Relaxed structures from a DFT study of these cases:
- the reaction Mo(CO)6 → Mo(CO)5* + CO on amorphous SiO2 with 4.1 OH per nm²
- Mo(CO)6 adsorbed on amorphous SiO2 with 4.1 OH per nm²

They can include metastable forms and reference structures, such as a clean host or a free molecule. Learned potentials proposed many of the starting structures, and made any amorphous part.

A slab (C5H12MoO65Si29), relaxed in r2SCAN+rVV10 with the first 34 atoms held:
112
Lattice="12.0481 0 0 -0.1842 12.0409 0 0 0 32.5" pbc="T T F"
H 6.495 8.504 6
H 1.397 2.37 6.221
H 5.891 4.253 6.189
H 11.44 11.547 6.236
O 0.269 11.59 6.618
O 0.771 2.226 6.933
O 8.161 3.645 7.092
H 10.634 4.226 7.212
Si 6.606 3.958 7.436
Si 6.571 8.685 7.449
Si 0.771 0.764 7.654
O 7.192 10.182 7.744
H 2.94 4.14 7.884
Si 9.444 3.98 8.027
O 5.941 2.668 8.148
O 7.549 7.546 8.092
O 5.076 8.57 8.086
O 2.237 0.405 8.21
O 6.488 5.182 8.481
O 9.145 0.083 8.704
O 11.695 0.874 8.784
O 9.067 5.368 8.81
O 3.884 10.753 8.875
O 9.703 2.679 8.951
Si 7.654 6.183 8.968
Si 7.948 10.878 9
Si 3.326 0.06 9.346
Si 10.2 1.178 9.301
Si 4.285 9.267 9.312
O 8.806 9.659 9.647
O 2.968 8.441 9.835
O 6.863 11.426 10.101
O 5.329 9.28 10.562
O 2.308 11.819 10.685
Si 3.023 4.299 9.33
O 3.015 5.895 9.448
O 4.469 1.165 9.659
Si 5.363 2.513 9.664
O 4.394 3.752 9.987
O 1.822 3.598 10.166
O 7.323 6.419 10.532
Si 2.853 7.017 10.568
O 6.538 2.599 10.792
O 10.349 1.097 10.903
Si 9.195 9.473 11.219
O 1.412 6.772 11.277
O 11.742 3.276 11.537
O 10.664 10.029 11.533
O 4.14 7.029 11.562
Si 1.31 3.315 11.679
O 9.008 7.957 11.714
Si 7.102 11.485 11.704
O 9.042 3.18 11.757
Si 10.459 2.373 11.906
Si 4.971 8.389 11.91
Si 7.617 2.427 11.987
Si 7.666 7.069 11.963
Si 2.015 0.281 12.144
O 7.965 0.851 12.069
O 8.162 10.346 12.106
O 1.962 1.917 12.225
O 0.333 11.805 12.406
O 6.417 7.976 12.495
O 1.693 4.573 12.663
O 5.856 11.309 12.718
Si 1.182 6.126 12.754
O 3.991 9.235 12.87
Si 11.394 10.62 12.85
O 7.972 6.007 13.138
O 2.783 11.597 13.237
O 10.717 1.865 13.404
O 4.817 4.905 13.434
O 11.722 6.144 13.365
O 0.178 9.358 13.426
O 7.114 2.773 13.488
O 1.954 7.209 13.704
O 10.33 11.305 13.902
Si 3.378 10.267 13.957
Si 1.154 8.473 14.382
H 8.008 10.319 14.419
Si 5.964 11.242 14.366
Si 10.306 0.782 14.526
C 4.818 4.471 14.493
Si 8.281 6.354 14.704
Si 7.337 1.888 14.847
O 9.712 7.125 14.767
O 7.145 10.232 14.842
O 6.265 0.699 14.928
O 8.784 1.153 14.947
Si 11.224 6.584 14.872
O 2.278 9.512 14.884
O 4.579 10.676 14.942
H 7 8.159 15.18
O 7.115 7.22 15.382
O 0.156 7.758 15.445
O 2.827 1.31 15.531
O 8.448 4.957 15.545
C 3.637 2.096 15.762
H 0.08 0.79 15.853
O 11.184 0.962 15.865
H 9.354 4.833 15.888
O 11.17 5.305 15.872
H 7.496 3.728 16.026
O 6.977 2.883 16.092
H -0.046 4.971 16.234
Mo 4.721 3.692 16.387
C 2.956 4.441 16.543
O 1.87 4.865 16.58
C 5.398 5.424 17.283
O 5.594 6.381 17.872
C 4.617 2.87 18.268
O 4.505 2.419 19.311
